Relaxed structures: P4132 Nb3Al2C(110) on R-3m Bi(01-12)

2 cells of Nb3Al2C(110) on 6 of Bi(01-12), with [1-10] along [01-1-1]; the film is strained by −4.2% and −4.3% in the plane and +2.7% along its normal. The learned potential PET-MAD placed the film on the substrate, for up to three pairs of terminations. DFT then relaxed up to 6 Å on each side of the interface, with the rest of the substrate held and the rest of the film rigid, and the same atoms of each slab alone.

The strained slab of P4132 Nb3Al2C(110) alone (48 Al, 24 C and 72 Nb atoms), relaxed in r2SCAN+rVV10:
144
Lattice="0 9.5832 0 -13.5711 0 0 0 0 28" pbc="T T F"
C -9.96 1.58 6.724
C -3.175 1.58 6.724
Al -7.879 4.447 6.731
Al -1.094 4.447 6.731
Al -12.04 8.295 6.731
Al -5.254 8.295 6.73
Nb -10.492 3.604 7.142
Nb -3.707 3.604 7.141
Nb -9.427 9.138 7.142
Nb -2.641 9.138 7.141
Nb -9.96 6.371 7.498
Nb -3.174 6.371 7.498
Nb -11.632 1.155 7.935
Nb -4.846 1.155 7.935
Nb -8.288 2.003 7.936
Nb -1.503 2.003 7.936
C -11.696 5.136 7.852
C -4.91 5.135 7.853
C -8.223 7.606 7.852
C -1.438 7.607 7.853
Nb -13.353 6.371 8.366
Nb -6.567 6.371 8.366
Nb -12.794 3.59 8.866
Nb -6.008 3.59 8.866
Nb -7.126 9.152 8.867
Nb -0.34 9.152 8.867
C -13.352 1.579 9.198
C -6.566 1.579 9.198
Al -8.627 4.513 9.191
Al -1.842 4.513 9.191
Al -11.292 8.229 9.191
Al -4.507 8.229 9.191
Al -9.584 0.377 9.946
Al -2.798 0.377 9.946
Al -10.336 2.781 9.946
Al -3.551 2.781 9.946
Nb -11.1 5.541 10.072
Nb -4.314 5.541 10.073
Nb -8.82 7.201 10.072
Nb -2.034 7.201 10.073
Nb -12.197 0.779 10.938
Nb -5.412 0.778 10.938
Nb -7.723 2.38 10.936
Nb -0.937 2.38 10.936
Al -6.955 5.176 11.065
Al -0.17 5.176 11.065
Al -12.964 7.567 11.065
Al -6.179 7.567 11.065
C -9.96 6.372 11.738
C -3.175 6.372 11.738
Al -12.028 3.438 11.817
Al -5.242 3.438 11.817
Al -7.893 9.304 11.817
Al -1.107 9.304 11.817
Nb -9.422 4.346 12.178
Nb -2.637 4.346 12.178
Nb -10.497 8.397 12.18
Nb -3.712 8.397 12.18
Nb -9.961 1.578 12.6
Nb -3.175 1.578 12.6
C -11.658 0.377 13.085
C -4.873 0.377 13.085
C -8.263 2.784 13.079
C -1.478 2.784 13.079
Nb -11.655 5.944 13.082
Nb -4.869 5.944 13.082
Nb -8.264 6.799 13.08
Nb -1.478 6.799 13.08
Nb -13.355 1.579 13.566
Nb -6.57 1.579 13.566
Nb -7.108 4.348 13.987
Nb -0.323 4.348 13.987
Nb -12.813 8.393 13.988
Nb -6.028 8.393 13.988
Al -11.29 3.442 14.348
Al -4.505 3.442 14.348
C -13.351 6.371 14.397
C -6.566 6.371 14.397
Al -8.629 9.302 14.351
Al -1.843 9.302 14.351
Al -9.576 5.175 15.092
Al -2.79 5.175 15.092
Al -10.343 7.569 15.089
Al -3.558 7.569 15.089
Nb -11.104 0.762 15.229
Nb -4.319 0.762 15.229
Nb -8.812 2.398 15.232
Nb -2.027 2.398 15.232
Nb -12.199 5.552 16.072
Nb -5.414 5.552 16.072
Nb -7.72 7.192 16.07
Nb -0.935 7.192 16.07
Al -6.953 0.382 16.211
Al -0.167 0.382 16.211
Al -12.966 2.777 16.207
Al -6.18 2.777 16.207
C -9.961 1.579 16.915
C -3.176 1.579 16.915
Al -7.899 4.506 16.951
Al -1.113 4.506 16.951
Al -12.02 8.236 16.951
Al -5.234 8.236 16.951
Nb -10.494 3.599 17.312
Nb -3.709 3.599 17.312
Nb -9.425 9.145 17.312
Nb -2.64 9.145 17.312
Nb -9.961 6.37 17.707
Nb -3.175 6.37 17.707
Nb -11.689 1.162 18.209
Nb -4.903 1.162 18.209
Nb -8.235 1.999 18.209
Nb -1.45 1.999 18.209
C -11.648 5.177 18.214
C -4.863 5.177 18.214
C -8.273 7.567 18.207
C -1.488 7.567 18.207
Nb -13.357 6.369 18.666
Nb -6.571 6.369 18.666
Nb -12.802 3.613 19.114
Nb -6.017 3.613 19.114
Nb -7.117 9.127 19.111
Nb -0.332 9.127 19.111
Al -8.631 4.523 19.495
Al -1.845 4.523 19.495
Al -11.29 8.218 19.494
Al -4.504 8.218 19.494
C -13.355 1.578 19.584
C -6.569 1.578 19.584
Al -9.565 0.383 20.246
Al -2.779 0.383 20.246
Al -10.359 2.772 20.238
Al -3.573 2.772 20.238
Nb -11.063 5.487 20.265
Nb -4.278 5.487 20.265
Nb -8.854 7.25 20.261
Nb -2.068 7.25 20.261
Nb -12.159 0.844 21.108
Nb -5.374 0.844 21.108
Nb -7.769 2.314 21.108
Nb -0.984 2.314 21.108
Al -6.931 5.134 21.307
Al -0.146 5.134 21.307
Al -12.986 7.611 21.31
Al -6.2 7.611 21.31
